Relaxed surfaces of MoAsGe (C2/m)

Miller indices refer to the conventional cell with roughly a = 9.2 Å, b = 3.3 Å, c = 7.7 Å, beta = 119.5°. A slab's termination, or an adsorbate's site, needn't be the most stable one. Unless it was free, the lattice is the bulk crystal's, which may come from another functional.

A (20-1) slab (4 As, 4 Ge and 4 Mo atoms), relaxed in r2SCAN:
12
Lattice="3.2758 0 0 1.6379 6.8566 0 0 0 21.7886" pbc="T T F"
As 3.276 1.207 7.27
Ge 1.638 4.192 7.694
Mo 3.276 6.172 8.158
Mo 1.638 1.989 9.179
Ge 3.276 3.974 9.724
As 3.276 0.056 9.982
As 1.638 1.899 11.807
Ge 3.276 4.836 12.065
Mo 1.638 6.822 12.61
Mo 3.276 2.639 13.631
Ge 1.638 4.619 14.095
As 1.638 0.747 14.518

A (20-1) slab with CO added as an adsorbate (8 As, 1 C, 8 Ge, 8 Mo and 1 O atoms), relaxed in r2SCAN with the first 12 atoms held:
26
Lattice="6.5515 0 0 1.6379 6.8566 0 0 0 21.7886" pbc="T T F"
As 3.276 1.207 6.02
As 6.552 1.207 6.02
Ge 1.638 4.192 6.444
Ge 4.914 4.192 6.444
Mo 3.276 6.172 6.908
Mo 6.552 6.172 6.908
Mo 1.638 1.989 7.929
Mo 4.914 1.989 7.929
Ge 3.276 3.974 8.474
Ge 6.552 3.974 8.474
As 3.276 0.056 8.732
As 6.552 0.056 8.732
As 1.624 1.858 10.568
As 4.932 1.859 10.565
Ge 3.281 4.841 10.849
Ge 6.549 4.85 10.753
Mo 1.635 6.79 11.36
Mo 4.918 6.851 11.381
Mo 6.55 2.629 12.356
Mo 3.283 2.704 12.521
Ge 1.526 4.635 12.82
Ge 5.021 4.647 12.799
As 1.608 0.741 13.304
As 4.945 0.728 13.304
C 3.299 3.068 14.498
O 3.307 3.214 15.637

A (20-1) slab (8 As, 8 Ge and 8 Mo atoms), relaxed in HSE06+D4 with the first 12 atoms held:
24
Lattice="6.5515 0 0 1.6379 6.8566 0 0 0 21.7886" pbc="T T F"
As 3.276 1.207 6.02
As 6.552 1.207 6.02
Ge 1.638 4.192 6.444
Ge 4.914 4.192 6.444
Mo 3.276 6.172 6.908
Mo 6.552 6.172 6.908
Mo 1.638 1.989 7.929
Mo 4.914 1.989 7.929
Ge 3.276 3.974 8.474
Ge 6.552 3.974 8.474
As 3.276 0.056 8.732
As 6.552 0.056 8.732
As 1.635 1.929 10.507
As 4.91 1.929 10.507
Ge 3.271 4.887 10.751
Ge 6.546 4.887 10.751
Mo 3.271 0.003 11.306
Mo 6.547 0.003 11.306
Mo 3.273 2.67 12.314
Mo 6.548 2.67 12.314
Ge 1.633 4.639 12.762
Ge 4.909 4.639 12.762
As 1.631 0.785 13.177
As 4.907 0.785 13.177

A (20-1) slab with CO added as an adsorbate (8 As, 1 C, 8 Ge, 8 Mo and 1 O atoms), relaxed in HSE06+D4 with the first 12 atoms held:
26
Lattice="6.5515 0 0 1.6379 6.8566 0 0 0 21.7886" pbc="T T F"
As 3.276 1.207 6.02
As 6.552 1.207 6.02
Ge 1.638 4.192 6.444
Ge 4.914 4.192 6.444
Mo 3.276 6.172 6.908
Mo 6.552 6.172 6.908
Mo 1.638 1.989 7.929
Mo 4.914 1.989 7.929
Ge 3.276 3.974 8.474
Ge 6.552 3.974 8.474
As 3.276 0.056 8.732
As 6.552 0.056 8.732
As 1.615 1.889 10.518
As 4.936 1.89 10.517
Ge 6.546 4.904 10.69
Ge 3.283 4.892 10.78
Mo 3.278 0.031 11.326
Mo 1.635 6.827 11.31
Mo 6.548 2.669 12.296
Mo 3.283 2.738 12.428
Ge 1.533 4.653 12.718
Ge 5.014 4.67 12.711
As 1.608 0.783 13.209
As 4.94 0.762 13.206
C 3.301 3.102 14.396
O 3.309 3.245 15.528
